Relaxed structures: F-43m AlP(111)B on Fm-3m Na2O(111)

4 cells of AlP(111)B on 4 of Na2O(111), with [1-10] along [10-1]; the film is strained by −0.1% and −0.1% in the plane and +0.1% along its normal. The learned potential PET-MAD placed the film on the substrate, for up to three pairs of terminations. DFT then relaxed up to 6 Å on each side of the interface, with the rest of the substrate held and the rest of the film rigid, and the same atoms of each slab alone.

The interface (28 Al, 48 Na, 24 O and 28 P atoms), relaxed in r2SCAN+rVV10:
128
Lattice="7.723 0 0 -3.8615 6.6883 0 0 0 53.76" pbc="T T F"
Na -1.925 3.339 7.327
Na 1.936 3.339 7.327
Na -3.856 6.683 7.327
Na 0.006 6.683 7.327
O 1.936 1.113 8.15
O 5.797 1.113 8.15
O 0.005 4.457 8.15
O 3.867 4.457 8.15
Na 0.006 2.228 8.956
Na 3.868 2.228 8.956
Na -1.925 5.572 8.956
Na 1.937 5.572 8.956
Na 1.931 1.112 10.533
Na 5.792 1.112 10.533
Na 0 4.456 10.533
Na 3.861 4.456 10.533
O 0.003 2.228 11.312
O 3.865 2.228 11.312
O -1.928 5.572 11.312
O 1.934 5.572 11.312
Na 0 0 12.1
Na 3.862 0 12.1
Na -1.931 3.344 12.1
Na 1.931 3.344 12.1
Na 0 2.229 13.676
Na 3.861 2.229 13.676
Na -1.931 5.574 13.676
Na 1.931 5.574 13.676
O 0 0 14.465
O 3.862 0 14.465
O -1.931 3.344 14.465
O 1.931 3.344 14.465
Na 1.931 1.115 15.253
Na 5.792 1.115 15.253
Na 0 4.459 15.253
Na 3.862 4.459 15.253
Na 0 0 16.829
Na 3.862 0 16.829
Na -1.931 3.344 16.829
Na 1.931 3.344 16.829
O 1.931 1.115 17.617
O 5.792 1.115 17.617
O 0 4.459 17.617
O 3.862 4.459 17.617
Na 0 2.229 18.406
Na 3.861 2.229 18.406
Na -1.931 5.574 18.406
Na 1.931 5.574 18.406
Na 1.915 1.124 19.976
Na 5.804 1.124 19.976
Na -0.003 4.443 19.975
Na 3.859 4.459 19.988
O -0.003 2.231 20.697
O 3.859 2.205 20.794
O -1.911 5.587 20.794
O 1.905 5.588 20.794
Na 3.858 0.001 21.488
Na 1.96 3.366 21.55
Na 3.857 6.65 21.55
Na 5.758 3.364 21.55
Na -0.004 2.23 22.936
Na 3.856 2.24 23.27
Na -1.943 5.572 23.272
Na 1.932 5.572 23.275
O -0.005 0.037 23.838
O -1.906 3.329 23.837
O 1.896 3.33 23.837
O 3.857 0.001 24.399
Na 1.534 1.344 24.935
Na 6.173 1.341 24.932
Na -0.005 4.015 24.93
Na 3.858 4.461 24.852
Al 3.854 0.002 26.103
P 3.853 2.126 27.332
P -1.848 5.627 27.331
P 1.831 5.627 27.332
P -0.009 2.231 27.37
Al 3.853 4.46 28.022
Al 1.87 1.146 28.291
Al 5.836 1.146 28.291
Al -0.009 4.399 28.29
P 3.854 4.458 30.442
P 1.924 1.113 30.632
P 5.784 1.113 30.632
P -0.007 4.458 30.632
Al 1.939 3.352 31.366
Al 5.769 3.352 31.366
Al -0.007 6.687 31.388
Al 3.854 6.668 31.366
P 1.924 3.342 33.742
P 5.786 3.342 33.742
P -0.007 6.687 33.742
P 3.855 6.687 33.742
Al -0.007 2.228 34.532
Al 3.855 2.228 34.532
Al -1.937 5.572 34.532
Al 1.924 5.572 34.532
P -0.007 2.228 36.9
P 3.855 2.228 36.9
P -1.937 5.572 36.9
P 1.924 5.572 36.9
Al 1.924 1.113 37.689
Al 5.785 1.113 37.689
Al -0.007 4.457 37.689
Al 3.855 4.457 37.689
P 1.924 1.113 40.057
P 5.785 1.113 40.057
P -0.007 4.457 40.057
P 3.855 4.457 40.057
Al 1.924 3.342 40.846
Al 5.786 3.342 40.846
Al -0.007 6.687 40.846
Al 3.855 6.687 40.846
P 3.869 0.004 43.206
P 7.711 0.005 43.207
P 1.927 3.343 43.209
P 5.788 3.332 43.207
Al -1.932 5.573 43.938
Al -0.008 2.226 44.045
Al 3.863 2.225 44.047
Al 1.928 5.577 44.046
P -0.189 2.124 46.422
P 4.04 2.12 46.424
P -1.937 5.573 46.367
P 1.925 5.785 46.422
Al 1.924 1.274 46.487
Al 0.132 4.38 46.489
Al 3.716 4.377 46.486

The strained slab of F-43m AlP(111)B alone (28 Al and 28 P atoms), relaxed in r2SCAN+rVV10:
56
Lattice="7.723 0 0 -3.8615 6.6883 0 0 0 33.6" pbc="T T F"
Al 3.852 0.001 6.81
P -0.01 2.228 7.544
P 3.852 2.13 7.703
P -1.853 5.623 7.702
P 1.834 5.623 7.702
Al 3.853 4.46 8.252
Al 1.787 1.192 8.592
Al 5.917 1.191 8.592
Al -0.009 4.304 8.591
P 3.855 4.455 10.703
P 1.921 1.113 10.931
P 5.79 1.112 10.932
P -0.006 4.451 10.931
Al 1.947 3.352 11.659
Al 5.765 3.352 11.658
Al -0.006 6.684 11.673
Al 3.856 6.659 11.659
P 1.93 3.334 14.031
P 5.792 3.334 14.031
P -0.001 6.678 14.031
P 3.861 6.678 14.031
Al -0.001 2.219 14.82
Al 3.861 2.219 14.82
Al -1.931 5.563 14.82
Al 1.93 5.563 14.82
P -0.001 2.219 17.188
P 3.861 2.219 17.188
P -1.931 5.563 17.188
P 1.93 5.563 17.188
Al 1.93 1.104 17.978
Al 5.792 1.104 17.978
Al -0.001 4.449 17.978
Al 3.861 4.449 17.978
P 1.93 1.104 20.345
P 5.792 1.104 20.345
P -0.001 4.449 20.345
P 3.861 4.449 20.345
Al 1.93 3.334 21.135
Al 5.792 3.334 21.135
Al -0.001 6.678 21.135
Al 3.861 6.678 21.135
P 1.933 3.334 23.498
P 5.794 3.324 23.496
P 0.013 6.684 23.494
P 3.856 6.684 23.496
Al -1.926 5.564 24.227
Al -0.002 2.217 24.334
Al 3.869 2.217 24.335
Al 1.935 5.569 24.335
P -0.183 2.115 26.711
P 4.047 2.112 26.712
P -1.931 5.565 26.656
P 1.931 5.777 26.711
Al 1.931 1.266 26.776
Al 0.138 4.372 26.778
Al 3.722 4.368 26.775

The interface (28 Al, 48 Na, 24 O and 28 P atoms), relaxed in r2SCAN+rVV10:
128
Lattice="7.723 0 0 -3.8615 6.6883 0 0 0 56" pbc="T T F"
Na -1.925 3.339 7.236
Na 1.936 3.339 7.236
Na -3.856 6.683 7.236
Na 0.006 6.683 7.236
O 1.936 1.113 8.058
O 5.797 1.113 8.058
O 0.005 4.457 8.058
O 3.867 4.457 8.058
Na 0.006 2.228 8.865
Na 3.868 2.228 8.865
Na -1.925 5.572 8.865
Na 1.937 5.572 8.865
Na 1.931 1.112 10.441
Na 5.792 1.112 10.441
Na 0 4.456 10.441
Na 3.861 4.456 10.441
O 0.003 2.228 11.221
O 3.865 2.228 11.221
O -1.928 5.572 11.221
O 1.934 5.572 11.221
Na 0 0 12.009
Na 3.862 0 12.009
Na -1.931 3.344 12.009
Na 1.931 3.344 12.009
Na 0 2.229 13.585
Na 3.861 2.229 13.585
Na -1.931 5.574 13.585
Na 1.931 5.574 13.585
O 0 0 14.373
O 3.862 0 14.373
O -1.931 3.344 14.373
O 1.931 3.344 14.373
Na 1.931 1.115 15.161
Na 5.792 1.115 15.161
Na 0 4.459 15.161
Na 3.862 4.459 15.161
Na 0 0 16.738
Na 3.862 0 16.738
Na -1.931 3.344 16.738
Na 1.931 3.344 16.738
O 1.931 1.115 17.526
O 5.792 1.115 17.526
O 0 4.459 17.526
O 3.862 4.459 17.526
Na 0 2.229 18.314
Na 3.861 2.229 18.314
Na -1.931 5.574 18.314
Na 1.931 5.574 18.314
Na 1.928 1.116 19.901
Na 5.789 1.118 19.901
Na -0.004 4.459 19.9
Na 3.86 4.459 19.899
O -0.003 2.231 20.675
O 3.857 2.231 20.675
O -1.934 5.576 20.674
O 1.927 5.575 20.665
Na 3.86 0 21.472
Na 7.717 -0.001 21.473
Na 1.927 3.35 21.473
Na 5.787 3.347 21.479
Na 0.004 2.226 23.095
Na 3.844 2.225 23.098
Na -1.936 5.59 23.099
Na 1.924 5.577 23.077
O 5.785 3.347 23.797
O 1.923 3.366 23.8
O 0.01 6.682 23.8
O 3.838 6.682 23.799
Na 1.922 1.12 24.831
Na 5.785 1.147 24.777
Na -0.032 4.447 24.777
Na 3.878 4.448 24.776
P -0.065 2.262 27.128
P 3.902 2.262 27.126
P -1.942 5.515 27.126
Al 5.78 3.347 28.105
Al 0.429 0.257 28.169
Al 3.409 0.257 28.168
Al 1.919 2.838 28.169
P 5.779 3.347 30.466
P 1.917 3.367 30.457
P 0.004 6.681 30.457
P 3.831 6.681 30.458
Al 1.918 1.118 31.248
Al 5.778 1.135 31.249
Al -0.029 4.453 31.25
Al 3.864 4.452 31.249
P 1.917 1.117 33.618
P 5.779 1.117 33.618
P -0.013 4.462 33.618
P 3.848 4.462 33.618
Al -0.013 2.232 34.407
Al 3.848 2.232 34.407
Al -1.944 5.576 34.407
Al 1.917 5.576 34.407
P -0.013 2.232 36.775
P 3.848 2.232 36.775
P -1.944 5.576 36.775
P 1.917 5.576 36.775
Al 3.848 0.003 37.565
Al 7.71 0.003 37.565
Al 1.917 3.347 37.565
Al 5.779 3.347 37.565
P 3.848 0.003 39.933
P 7.71 0.003 39.933
P 1.917 3.347 39.933
P 5.779 3.347 39.933
Al 1.917 1.117 40.722
Al 5.779 1.117 40.722
Al -0.013 4.462 40.722
Al 3.848 4.462 40.722
P 1.917 1.117 43.09
P 5.779 1.117 43.09
P -0.013 4.462 43.09
P 3.848 4.462 43.09
Al 3.849 2.232 43.508
Al -0.013 2.26 43.981
Al -1.921 5.564 43.983
Al 1.894 5.563 43.982
P 3.85 2.233 45.703
P -0.011 2.31 46.478
P -1.878 5.54 46.478
P 1.852 5.539 46.479
Al 7.709 0.004 46.617
Al 3.85 0.414 47.148
Al 2.277 3.143 47.148
Al 5.428 3.143 47.143
P 3.855 2.233 48.838

The strained slab of F-43m AlP(111)B alone (28 Al and 28 P atoms), relaxed in r2SCAN+rVV10:
56
Lattice="7.723 0 0 -3.8615 6.6883 0 0 0 35.84" pbc="T T F"
P -0.067 2.262 7.078
P 3.896 2.262 7.079
P -1.946 5.518 7.079
Al 0.41 0.248 8.067
Al 3.421 0.248 8.067
Al 1.915 2.857 8.067
Al 5.776 3.347 8.062
P 5.777 3.346 10.423
P 1.915 3.383 10.373
P 0.016 6.673 10.372
P 3.815 6.673 10.373
Al 1.915 1.117 11.163
Al 5.777 1.136 11.18
Al -0.032 4.452 11.181
Al 3.862 4.452 11.18
P 1.915 1.115 13.548
P 5.777 1.115 13.548
P -0.015 4.459 13.548
P 3.846 4.459 13.548
Al -0.016 2.229 14.337
Al 3.846 2.229 14.337
Al -1.946 5.574 14.337
Al 1.915 5.574 14.337
P -0.016 2.229 16.705
P 3.846 2.229 16.705
P -1.946 5.574 16.705
P 1.915 5.574 16.705
Al 3.846 0 17.494
Al 7.708 0 17.494
Al 1.915 3.344 17.494
Al 5.777 3.344 17.494
P 3.846 0 19.862
P 7.708 0 19.862
P 1.915 3.344 19.862
P 5.777 3.344 19.862
Al 1.915 1.115 20.651
Al 5.777 1.115 20.651
Al -0.015 4.459 20.651
Al 3.846 4.459 20.651
P 1.915 1.115 23.019
P 5.777 1.115 23.019
P -0.015 4.459 23.019
P 3.846 4.459 23.019
Al 3.847 2.229 23.438
Al -0.015 2.257 23.911
Al -1.923 5.561 23.912
Al 1.892 5.561 23.912
P 3.848 2.23 25.633
P -0.013 2.307 26.407
P -1.88 5.537 26.408
P 1.85 5.536 26.408
Al 7.707 0.001 26.546
Al 3.848 0.411 27.077
Al 2.275 3.14 27.078
Al 5.426 3.141 27.072
P 3.853 2.23 28.767
